Relaxed crystal structures

Ca3V2O7 (Cmc21), relaxed in r2SCAN:
{"group": "Cmc2_1", "cell": {"a": 19.176, "b": 5.357, "c": 5.354}, "sites": [["Ca", "4a", 0, 0.2417, 0], ["Ca", "8b", 0.1859, 0.2375, 0.057], ["V", "8b", 0.0984, 0.2539, 0.5328], ["O", "4a", 0, 0.3088, 0.5373], ["O", "8b", 0.0857, 0.0287, 0.2456], ["O", "8b", 0.1087, 0.4702, 0.8138], ["O", "8b", 0.1969, 0.1981, 0.52]]}
